Relaxed surfaces of LuTi2N2 (Immm)

Miller indices refer to the conventional cell with roughly a = 3.2 Å, b = 4.1 Å, c = 10.0 Å. A slab's termination, or an adsorbate's site, needn't be the most stable one. Unless it was free, the lattice is the bulk crystal's, which may come from another functional.

A (103) slab (6 Lu, 12 N and 12 Ti atoms), relaxed in r2SCAN:
30
Lattice="4.1136 0 0 -2.0568 6.9181 0 0 0 27.1247" pbc="T T F"
N 0 0.161 7.791
Ti 0 2.153 7.826
N 2.057 2.36 7.775
Lu 2.057 4.748 7.81
Ti 2.057 0.334 8.048
Ti 0 0.089 9.933
N 2.057 0.199 10.117
Lu 2.057 2.532 10.128
N 2.057 4.874 10.093
Ti 0 5.042 10.25
Ti 2.057 4.767 12.198
Lu 2.057 0.339 12.414
N 2.057 2.686 12.45
N 0 4.926 12.369
Ti 0 2.857 12.599
Ti 2.057 2.569 14.526
N 0 2.739 14.675
Lu 0 5.087 14.71
N 2.057 0.5 14.755
Ti 0 0.658 14.926
Ti 2.057 0.383 16.875
N 0 0.551 17.031
Lu 0 2.894 16.996
N 0 5.227 17.008
Ti 2.057 5.336 17.191
Ti 0 5.092 19.076
Lu 0 0.678 19.314
N 0 3.065 19.35
Ti 2.057 3.272 19.299
N 2.057 5.265 19.334

A (001) slab (6 Lu, 12 N and 12 Ti atoms), relaxed in r2SCAN:
30
Lattice="4.1136 0 0 0 6.356 0 0 0 30.2807" pbc="T T F"
Lu 0 0 7.774
N 0 1.547 9.33
N 0 4.808 9.33
Ti 2.057 1.484 9.612
Ti 2.057 4.872 9.613
Ti 0 3.178 10.527
Ti 0 0 10.783
N 2.057 3.178 10.785
N 2.057 0 11.009
Lu 2.057 1.597 12.644
Lu 2.057 4.759 12.647
N 2.057 0 14.342
N 2.057 3.178 14.342
Ti 0 3.18 14.577
Ti 0 6.354 14.568
Ti 2.057 1.587 15.704
Ti 2.057 4.769 15.713
N 0 1.589 15.939
N 0 4.767 15.939
Lu 0 0.008 17.633
Lu 0 3.17 17.636
N 0 4.767 19.272
N 0 1.589 19.495
Ti 2.057 4.767 19.498
Ti 2.057 1.589 19.753
Ti 0 3.283 20.668
Ti 0 6.251 20.668
N 2.057 3.22 20.951
N 2.057 6.315 20.951
Lu 2.057 4.767 22.506

A (105) slab (14 Lu, 28 N and 28 Ti atoms), relaxed in r2SCAN:
70
Lattice="4.1136 0 0 0 18.7892 0 0 0 27.1118" pbc="T T F"
Lu 0 0.214 7.669
N 0 2.336 8.214
N 2.057 11.796 8.219
Ti 2.057 2.429 8.522
Ti 0 11.918 8.45
Ti 0 4.249 8.731
N 2.057 4.454 8.731
Ti 2.057 13.693 8.735
N 0 13.857 8.729
Lu 2.057 6.718 9.319
Lu 0 16.074 9.336
N 0 18.363 9.817
N 2.057 8.955 9.96
Ti 2.057 10.999 10.092
Ti 2.057 18.505 10.065
Ti 0 9.027 10.194
Ti 0 1.702 10.282
N 0 11.077 10.333
N 2.057 1.77 10.468
Lu 2.057 4.021 11.059
Lu 0 13.397 11.051
N 2.057 6.27 11.568
N 0 15.663 11.573
Ti 0 6.398 11.759
Ti 2.057 15.8 11.762
Ti 0 17.755 11.874
Ti 2.057 8.313 11.96
N 0 8.486 12.136
N 2.057 17.866 12.087
Lu 2.057 1.326 12.716
Lu 0 10.732 12.738
N 2.057 3.602 13.336
N 0 12.977 13.325
Ti 0 3.689 13.516
Ti 2.057 13.093 13.531
Ti 2.057 5.681 13.596
Ti 0 15.067 13.581
N 0 5.769 13.776
N 2.057 15.182 13.787
Lu 0 8.045 14.396
Lu 2.057 17.428 14.373
N 2.057 0.885 14.976
N 0 10.294 15.025
Ti 0 1.057 15.152
Ti 2.057 10.405 15.238
Ti 2.057 2.972 15.353
Ti 0 12.36 15.35
N 0 3.101 15.544
N 2.057 12.496 15.539
Lu 0 5.349 16.053
Lu 2.057 14.763 16.061
N 0 7.6 16.644
Ti 2.057 7.669 16.83
N 2.057 17.083 16.779
Ti 2.057 0.343 16.918
Ti 0 9.655 17.047
Ti 0 17.161 17.02
N 0 0.415 17.152
N 2.057 9.796 17.295
Lu 0 2.652 17.793
Lu 2.057 12.086 17.776
N 0 4.916 18.381
Ti 2.057 5.122 18.381
N 2.057 14.302 18.383
Ti 0 14.467 18.377
Ti 0 6.942 18.59
Ti 2.057 16.241 18.662
N 2.057 7.034 18.898
N 0 16.364 18.893
Lu 2.057 9.157 19.442

A (011) slab (4 Lu, 8 N and 8 Ti atoms), relaxed in r2SCAN:
20
Lattice="3.178 0 0 1.589 5.4191 0 0 0 28.9913" pbc="T T F"
Ti 3.178 4.356 7.74
N 1.589 3.169 8.064
Lu 3.178 1.591 8.779
N 3.178 5.381 9.419
Ti 1.589 4.117 9.994
Ti 1.589 0.547 11.414
N 1.589 4.712 11.952
Lu 3.178 3.125 12.607
N 1.589 1.536 13.242
Ti 3.178 0.283 13.755
Ti 1.589 2.104 15.236
N 3.178 0.852 15.749
Lu 3.178 4.682 16.385
N 1.589 3.094 17.04
Ti 3.178 1.84 17.577
Ti 1.589 3.69 18.997
N 3.178 2.426 19.573
Lu 1.589 0.797 20.213
N 1.589 4.637 20.927
Ti 3.178 3.451 21.251
